Relaxed point defects in Sc4Bi3Te (Cmmm)

Each is one defect in a periodic cell, named by the atoms that it adds and removes. Nearby atoms may have rearranged, and its site needn't be the most stable one. Unless it was free, the lattice is the bulk crystal's, which may come from another functional.

One interstitial H atom (Bi12HSc16Te4), relaxed in r2SCAN+rVV10 with the lattice free:
33
Lattice="0 0.0545 -8.5024 -8.3899 -0.0817 12.7537 0 11.9042 -0.0772" pbc="T T T"
Bi -2.049 3.125 -4.364
Sc -2.077 6.084 -4.304
Bi -2.096 9.057 -4.281
Sc -2.422 0.203 -4.113
Sc -0.025 3.014 -2.213
Bi 0.001 5.993 -2.179
Sc -4.192 8.8 -2.162
Sc -0.008 8.958 -2.157
Te -0.006 0.043 -2.065
Bi -4.192 11.673 -1.851
Bi -2.117 2.998 -0.09
Sc -2.072 5.976 -0.052
Bi -2.089 8.937 -0.019
Sc -1.998 0.031 0.083
Sc -4.192 2.98 2.031
Bi -4.192 -0.011 2.054
Te -4.192 5.967 2.074
Sc -4.192 8.932 2.111
Bi -6.335 3.071 4.138
Sc -6.307 6.029 4.198
Bi -6.288 9.003 4.222
Sc -5.962 0.149 4.389
H -4.192 1.192 4.651
Sc -4.192 2.644 6.158
Sc -8.36 2.959 6.289
Te -4.192 5.793 6.32
Bi -8.385 5.938 6.323
Sc -8.377 8.904 6.346
Te -8.379 -0.012 6.438
Bi -6.267 2.944 8.413
Sc -6.313 5.922 8.451
Bi -6.295 8.883 8.484
Sc -6.386 -0.023 8.585

One interstitial He atom (Bi24HeSc32Te8), relaxed in r2SCAN+rVV10 with the lattice free:
65
Lattice="-8.4311 0 8.4455 -16.8623 -0.0006 0 -0.0004 -11.9129 -0.0003" pbc="T T T"
Sc -6.305 -11.898 0.009
Sc -2.132 -11.898 0.008
Bi -6.332 -8.926 0.016
Bi -2.105 -8.926 0.016
Bi -6.337 -2.965 0.014
Bi -2.099 -2.965 0.015
Sc -6.363 -5.953 0.058
Sc -2.076 -5.953 0.056
Te -12.651 -5.984 1.983
Sc -12.648 -2.911 2.048
Te -16.867 -11.887 2.11
Bi -12.649 -11.887 2.121
Te -8.432 -11.886 2.111
Bi -4.218 -11.895 2.119
Sc -16.86 -8.902 2.119
Sc -12.65 -8.938 2.089
Sc -8.439 -8.901 2.119
Sc -4.219 -8.932 2.124
Bi -16.84 -5.932 2.12
Bi -8.462 -5.931 2.122
Te -4.218 -5.94 2.138
Sc -16.868 -2.959 2.122
Sc -8.429 -2.958 2.121
Sc -4.218 -2.944 2.119
Sc -18.989 -11.894 4.226
Sc -14.759 -11.875 4.226
Sc -10.54 -11.871 4.226
Sc -6.31 -11.893 4.226
Bi -18.968 -8.918 4.226
Bi -14.743 -8.91 4.226
Bi -10.556 -8.906 4.226
Bi -6.331 -8.917 4.226
Sc -14.796 -5.956 4.225
Sc -10.508 -5.951 4.226
Sc -18.95 -5.94 4.227
Sc -6.35 -5.939 4.226
He -12.643 -4.655 4.224
Bi -18.975 -2.959 4.226
Bi -6.324 -2.958 4.226
Bi -14.767 -2.924 4.225
Bi -10.527 -2.918 4.225
Bi -21.081 -11.895 6.333
Te -16.867 -11.887 6.342
Bi -12.65 -11.888 6.331
Te -8.432 -11.886 6.342
Sc -21.081 -8.932 6.329
Sc -16.86 -8.902 6.333
Sc -8.44 -8.901 6.333
Te -21.081 -5.94 6.316
Bi -16.839 -5.931 6.333
Bi -8.462 -5.931 6.331
Sc -16.866 -2.958 6.328
Sc -8.431 -2.958 6.329
Sc -21.08 -2.944 6.334
Sc -12.65 -8.938 6.363
Sc -12.648 -2.91 6.402
Te -12.652 -5.985 6.469
Sc -23.167 -11.899 8.444
Sc -18.994 -11.899 8.444
Bi -23.195 -8.926 8.436
Bi -18.967 -8.926 8.436
Sc -23.226 -5.953 8.395
Sc -18.937 -5.953 8.396
Bi -23.2 -2.965 8.437
Bi -18.959 -2.965 8.436

One interstitial Co atom (Bi24CoSc32Te8), relaxed in r2SCAN+rVV10 with the lattice free:
65
Lattice="-8.4367 0 -8.436 16.8734 0 0 0 -11.9166 0" pbc="T T T"
Bi -6.337 -8.941 -8.425
Bi -2.115 -8.941 -8.425
Bi 2.099 -8.941 -8.432
Bi 6.322 -8.941 -8.432
Sc 2.076 -5.965 -8.414
Sc 6.345 -5.965 -8.414
Bi 2.104 -2.984 -8.418
Bi 6.317 -2.984 -8.418
Sc 2.1 -0.009 -8.413
Sc 6.321 -0.009 -8.413
Bi -4.226 -11.89 -6.378
Te -0.003 -11.909 -6.317
Te 8.424 -11.909 -6.317
Sc -4.226 -8.928 -6.313
Sc -0.001 -8.912 -6.318
Sc 4.211 -8.948 -6.324
Sc 8.422 -8.912 -6.318
Te -4.226 -5.966 -6.329
Bi -0.016 -5.952 -6.318
Te 4.211 -5.959 -6.315
Bi 8.437 -5.952 -6.318
Sc -4.226 -2.99 -6.334
Sc -0.005 -2.983 -6.34
Sc 4.211 -2.974 -6.302
Sc 8.426 -2.983 -6.34
Bi 4.211 -0.002 -6.325
Sc 2.136 -11.912 -4.21
Sc 6.285 -11.912 -4.21
Bi -2.115 -8.937 -4.21
Bi 2.106 -8.934 -4.21
Bi 6.315 -8.934 -4.21
Bi 10.536 -8.937 -4.21
Sc -2.108 -5.98 -4.21
Sc 2.079 -5.955 -4.21
Sc 6.342 -5.955 -4.21
Sc 10.529 -5.98 -4.21
Bi -2.084 -3.015 -4.21
Bi 2.09 -2.975 -4.21
Bi 6.331 -2.975 -4.21
Bi 10.505 -3.015 -4.21
Co 12.647 -1.457 -4.21
Sc -2.127 -0.004 -4.21
Sc 10.548 -0.004 -4.21
Te -0.003 -11.909 -2.104
Te 8.424 -11.909 -2.104
Sc -0.001 -8.912 -2.102
Sc 4.211 -8.948 -2.097
Sc 8.422 -8.912 -2.102
Sc 12.647 -8.928 -2.108
Bi -0.016 -5.952 -2.103
Te 4.211 -5.959 -2.106
Bi 8.437 -5.952 -2.103
Te 12.647 -5.966 -2.091
Sc -0.005 -2.983 -2.081
Sc 4.211 -2.974 -2.119
Sc 8.426 -2.983 -2.081
Sc 12.647 -2.99 -2.087
Bi 4.211 -0.002 -2.096
Bi 12.647 -11.89 -2.043
Sc 2.076 -5.965 -0.006
Sc 6.345 -5.965 -0.006
Bi 2.104 -2.984 -0.002
Bi 6.317 -2.984 -0.002
Sc 2.1 -0.009 -0.007
Sc 6.321 -0.009 -0.007

One interstitial O atom (Bi24OSc32Te8), relaxed in r2SCAN+rVV10 with the lattice free:
65
Lattice="-8.4275 0 -8.4413 16.855 0 0 0 -11.9107 0" pbc="T T T"
Bi 2.095 -8.95 -8.409
Bi 6.312 -8.95 -8.409
Sc -6.314 -0.009 -8.415
Sc -2.134 -0.009 -8.415
Sc 1.972 -5.959 -8.327
Sc 6.435 -5.959 -8.327
Bi -6.239 -2.993 -8.328
Bi -2.209 -2.993 -8.328
Te -4.224 -6.17 -6.66
Sc 0.092 -2.983 -6.427
Sc 8.315 -2.983 -6.427
Te 0.013 -11.89 -6.33
Te 8.394 -11.89 -6.33
Sc -4.224 -9.086 -6.328
Sc 4.203 -8.962 -6.299
Sc -0.03 -8.915 -6.331
Sc 8.437 -8.915 -6.331
Te 4.203 -5.971 -6.288
Sc 4.203 -2.984 -6.333
Bi -4.224 -0.145 -6.307
Bi 4.203 -0.013 -6.338
Bi -0.122 -5.942 -6.233
Bi 8.529 -5.942 -6.233
Sc -4.224 -3.244 -5.931
Sc 2.139 -11.897 -4.213
Sc 6.268 -11.897 -4.213
Sc -2.14 -11.767 -4.213
Sc 10.547 -11.767 -4.213
Bi 2.078 -8.925 -4.213
Bi 6.328 -8.925 -4.213
Bi -2.138 -8.796 -4.213
Bi 10.544 -8.796 -4.213
Sc 2.06 -5.942 -4.213
Sc 6.347 -5.942 -4.213
Sc -2.477 -5.69 -4.213
Sc 10.884 -5.69 -4.213
O 12.631 -4.52 -4.213
Bi 2.116 -2.967 -4.213
Bi 6.29 -2.967 -4.213
Bi -1.815 -2.76 -4.213
Bi 10.222 -2.76 -4.213
Sc 12.631 -3.244 -2.495
Bi -0.122 -5.942 -2.193
Bi 8.529 -5.942 -2.193
Te 0.013 -11.89 -2.096
Te 8.394 -11.89 -2.096
Sc 12.631 -9.086 -2.097
Sc 4.203 -8.962 -2.127
Sc -0.03 -8.915 -2.095
Sc 8.437 -8.915 -2.095
Te 4.203 -5.971 -2.138
Sc 4.203 -2.984 -2.093
Bi 12.631 -0.145 -2.119
Bi 4.203 -0.013 -2.088
Sc 0.092 -2.983 -1.999
Sc 8.315 -2.983 -1.999
Te 12.631 -6.17 -1.766
Sc 1.972 -5.959 -0.099
Sc 6.435 -5.959 -0.099
Bi 10.616 -2.993 -0.097
Bi 14.646 -2.993 -0.097
Bi 2.095 -8.95 -0.017
Bi 6.312 -8.95 -0.017
Sc 10.541 -0.009 -0.011
Sc 14.721 -0.009 -0.011

One interstitial F atom (Bi24FSc32Te8), relaxed in r2SCAN+rVV10 with the lattice free:
65
Lattice="-8.4293 0 -8.4408 16.8586 0 0 0 -11.9099 0" pbc="T T T"
Sc 4.212 -8.78 -6.561
Bi 4.212 -11.812 -6.358
Bi 0.09 -5.975 -6.41
Bi 8.334 -5.975 -6.41
Te -4.217 -5.949 -6.372
Sc -4.217 -2.958 -6.364
Bi -4.217 -11.907 -6.329
Sc -4.217 -8.94 -6.329
Sc -0.082 -8.941 -6.275
Sc 8.506 -8.941 -6.275
Sc 0.013 -3.002 -6.334
Sc 8.411 -3.002 -6.334
Sc 4.212 -2.865 -6.325
Te -0.022 -0.026 -6.334
Te 8.446 -0.026 -6.334
Te 4.212 -5.79 -6.048
Bi 2.162 -8.925 -4.303
Bi 6.262 -8.925 -4.303
Sc -2.007 -5.948 -4.331
Sc 10.432 -5.948 -4.331
Bi -2.108 -2.966 -4.252
Bi 10.532 -2.966 -4.252
Sc -2.13 -11.908 -4.216
Sc 2.125 -11.908 -4.244
Sc 6.299 -11.908 -4.244
Sc 10.554 -11.908 -4.216
Bi -2.167 -8.925 -4.157
Bi 10.591 -8.925 -4.157
Bi 2.103 -2.966 -4.208
Bi 6.321 -2.966 -4.208
Sc 2.002 -5.948 -4.129
Sc 6.422 -5.948 -4.129
Te 12.641 -5.79 -2.412
Sc 0.077 -8.941 -2.185
Sc 8.347 -8.941 -2.185
Bi 4.212 -11.907 -2.131
Bi 12.641 -11.812 -2.102
Sc 4.212 -8.94 -2.131
Te 4.212 -5.949 -2.088
Sc -0.018 -3.002 -2.126
Sc 4.212 -2.958 -2.096
Sc 8.442 -3.002 -2.126
Sc 12.641 -2.865 -2.135
Te 0.017 -0.026 -2.126
Te 8.407 -0.026 -2.126
Bi -0.095 -5.975 -2.049
Bi 8.519 -5.975 -2.049
Sc 12.641 -8.78 -1.899
Bi 10.32 -9.104 -0.01
Bi 14.962 -9.104 -0.01
Bi 2.125 -8.947 -0.01
Bi 6.299 -8.947 -0.01
F 12.641 -7.337 -0.01
Sc 10.754 -6.112 -0.01
Sc 14.529 -6.112 -0.01
Sc 2.075 -5.97 -0.01
Sc 6.349 -5.97 -0.01
Bi 10.553 -3.083 -0.01
Bi 14.729 -3.083 -0.01
Bi 2.088 -2.99 -0.01
Bi 6.336 -2.99 -0.01
Sc 10.538 -0.12 -0.01
Sc 14.744 -0.12 -0.01
Sc 2.141 -0.019 -0.01
Sc 6.283 -0.019 -0.01

One interstitial B atom (BBi24Sc32Te8), relaxed in r2SCAN+rVV10 with the lattice free:
65
Lattice="-8.3625 0 -8.5003 16.7251 0 0 0 -11.9214 0" pbc="T T T"
Bi 0.134 -5.97 -6.475
Bi 8.239 -5.97 -6.475
Sc -4.176 -8.975 -6.422
Sc 4.186 -9.032 -6.355
Sc 0.038 -8.936 -6.371
Sc 8.335 -8.936 -6.371
Te -4.176 -5.981 -6.423
Sc -4.176 -2.988 -6.427
Bi 4.186 -0.072 -6.357
Bi -4.176 -0.02 -6.396
Te 0.031 -0.008 -6.387
Te 8.342 -0.008 -6.387
Sc 4.186 -3.128 -6.269
Sc 0.034 -3.03 -6.335
Sc 8.339 -3.03 -6.335
Te 4.186 -6.118 -6.064
Sc -1.97 -5.972 -4.36
Sc 10.343 -5.972 -4.36
Sc -2.1 -11.914 -4.273
Sc 10.473 -11.914 -4.273
Bi -2.084 -8.955 -4.297
Bi 10.456 -8.955 -4.297
Bi -2.077 -2.985 -4.312
Bi 10.45 -2.985 -4.312
Sc 2.11 -11.914 -4.237
Sc 6.263 -11.914 -4.237
Bi 2.094 -8.955 -4.213
Bi 6.279 -8.955 -4.213
Sc 1.981 -5.972 -4.151
Sc 6.392 -5.972 -4.151
Bi 2.087 -2.985 -4.199
Bi 6.286 -2.985 -4.199
Te 12.549 -6.118 -2.447
Sc 12.549 -9.032 -2.156
Sc 12.549 -3.128 -2.242
Sc -0.024 -3.03 -2.176
Sc 8.397 -3.03 -2.176
Bi 12.549 -0.072 -2.154
Sc 4.186 -8.975 -2.089
Sc -0.027 -8.936 -2.14
Sc 8.4 -8.936 -2.14
Te 4.186 -5.981 -2.088
Sc 4.186 -2.988 -2.084
Te -0.021 -0.008 -2.124
Bi 4.186 -0.02 -2.114
Te 8.394 -0.008 -2.124
Bi -0.124 -5.97 -2.036
Bi 8.497 -5.97 -2.036
Sc 10.514 -11.701 -0.005
Sc 14.584 -11.701 -0.005
Bi 2.062 -8.946 -0.005
Bi 6.311 -8.946 -0.005
Bi 10.495 -8.772 -0.005
Bi 14.603 -8.772 -0.005
Sc 2.048 -5.962 -0.005
Sc 6.324 -5.962 -0.005
Sc 10.876 -5.702 -0.005
Sc 14.222 -5.702 -0.005
B 12.549 -3.921 -0.005
Bi 2.039 -2.986 -0.005
Bi 6.334 -2.986 -0.005
Bi 10.461 -2.752 -0.005
Bi 14.637 -2.752 -0.005
Sc 2.097 -0.001 -0.005
Sc 6.276 -0.001 -0.005
